Relaxed structures from a DFT study of these cases:
- the reaction C5H7O2* + H2O → Hacac + OH* at a full inhibitor layer of acetylacetone (enol) (bound by Hacac + OH* → C5H7O2* + H2O; 3.1 per nm²) on amorphous Ta2O5 with 4.7 OH per nm²
- H2O adsorbed on a full inhibitor layer of acetylacetone (enol) (bound by Hacac + OH* → C5H7O2* + H2O; 3.1 per nm²) on amorphous Ta2O5 with 4.7 OH per nm²

They can include metastable forms and reference structures, such as a clean host or a free molecule. Learned potentials proposed many of the starting structures, and made any amorphous part.

A slab (C15H30O69Ta24), relaxed in r2SCAN+rVV10 with the first 49 atoms held:
138
Lattice="11.1278 0 0 -0.443 11.4116 0 0 0 32.5" pbc="T T F"
H 3.724 9.519 6
H 2.882 7.387 6.176
O 2.842 9.295 6.318
O 2.924 6.495 6.567
H 0.595 9.244 6.573
H 1.854 0.684 7.546
O 0.745 9.534 7.479
H 6.773 5.905 7.679
O 9.882 7.999 7.74
O 7.698 6.181 7.752
O 4.599 10.291 7.785
O 2.536 0.328 8.125
O 4.84 5.154 8.054
Ta 2.679 9.712 8.248
Ta 3.183 6.081 8.387
O 7.596 0.341 8.471
O 9.711 10.951 8.577
H 5.228 4.593 8.747
O 1.61 5.16 8.701
O 10.525 2.332 8.774
O 10.202 5.142 8.752
Ta 9.133 6.652 8.841
O 3.209 7.957 8.753
Ta 5.841 0.005 9.033
O 1.934 2.64 8.963
Ta 10.502 9.309 9.037
O 4.866 1.625 9.154
Ta 9.224 1.087 9.33
Ta 0.371 3.85 9.551
O 7.918 2.576 9.663
O 1.227 9.525 9.707
Ta 3.028 1.444 9.814
O 8.508 8.423 9.819
O 3.427 10.754 9.916
O -0.254 7.551 10.129
O 3.652 5.793 10.381
O 8.093 5.995 10.474
O 5.946 4.169 10.618
O 5.814 10.594 10.649
Ta 7.89 4.029 10.814
O 9.86 3.814 10.904
O 9.649 0.663 11.041
O 5.704 8.032 10.97
O 10.435 9.963 11.014
O 1.763 1.004 11.234
O 3.557 2.826 11.165
O 1.224 3.877 11.188
Ta 7.494 7.897 11.373
O 2.809 8.551 11.393
Ta 4.325 4.615 11.555
Ta 0.801 8.415 11.571
Ta 4.365 9.521 11.568
Ta -0.215 11.398 12.221
O 1.312 6.814 12.517
O 7.68 9.413 12.467
O 3.8 11.172 12.521
O -0.038 2.018 12.59
O 7.987 3.482 12.56
Ta 1.945 2.733 12.719
O 10.225 8.047 12.73
O 0.995 9.976 12.725
O 5.366 5.559 12.858
Ta 9.999 3.571 12.994
O 2.908 4.623 12.956
O 9.91 5.408 13.026
O 7.683 6.835 13.023
O 4.846 8.941 13.315
O 3.59 2.302 13.64
O 9.677 11.036 13.655
O 1.658 0.859 13.791
O 0.767 3.933 13.84
Ta 3.517 0.404 14.081
Ta 1.724 5.802 14.108
Ta 9.611 7.01 14.118
O 7.217 0.085 14.213
Ta 8.121 10.178 14.171
Ta 6.501 5.876 14.325
O 2.964 7.256 14.545
O 9.287 3.122 14.711
O 6.377 4.115 15.023
O 0.108 6.57 14.964
O 8.678 8.516 14.962
O 3.073 10.098 14.996
Ta 4.196 8.546 15.092
O 8.306 5.702 15.215
O 4.874 0.878 15.443
O 5.555 7.025 15.372
O 5.974 9.629 15.71
H 0.147 0.199 15.783
O 2.377 5.059 15.781
Ta 8.012 3.75 15.97
Ta 6.549 0.372 16.055
O 8.248 10.971 16.138
H 3.166 5.332 16.254
H 1.269 9.178 16.332
H 10.402 1.558 16.436
O 7.42 2.033 16.479
H 6.433 9.205 16.479
C 10.78 0.564 16.687
H 1.253 7.494 16.787
O 3.73 8.475 17.059
C 9.218 11.064 17.051
O 9.549 4.117 17.23
C 1.352 8.504 17.188
H 0.384 0.638 17.49
O 7.023 4.671 17.566
H 0.662 5.319 17.589
C 2.692 8.67 17.829
O 5.713 11.27 17.797
H 0.535 8.698 17.881
O 7.398 8.841 17.888
C 9.774 5.007 18.145
C 9.173 10.395 18.229
H 5.481 10.477 18.348
C 0.079 5.177 18.503
C 7.399 5.456 18.497
C 8.201 9.402 18.634
C 8.755 5.709 18.765
H 6.126 7.09 18.849
H 9.949 10.631 18.948
H 0.444 4.252 18.958
H 5.406 5.505 19.217
H 0.237 6.006 19.191
C 2.779 8.95 19.172
C 6.315 6.1 19.285
H 9.006 6.414 19.542
O 5.093 9.383 19.509
H 1.838 8.969 19.707
C 3.961 9.154 19.956
C 8.247 9.06 20.106
H 6.602 6.247 20.326
H 7.492 8.323 20.354
H 9.244 8.709 20.388
H 8.055 9.968 20.684
C 3.79 9.053 21.458
H 3.783 7.998 21.745
H 2.843 9.482 21.788
H 4.622 9.544 21.958
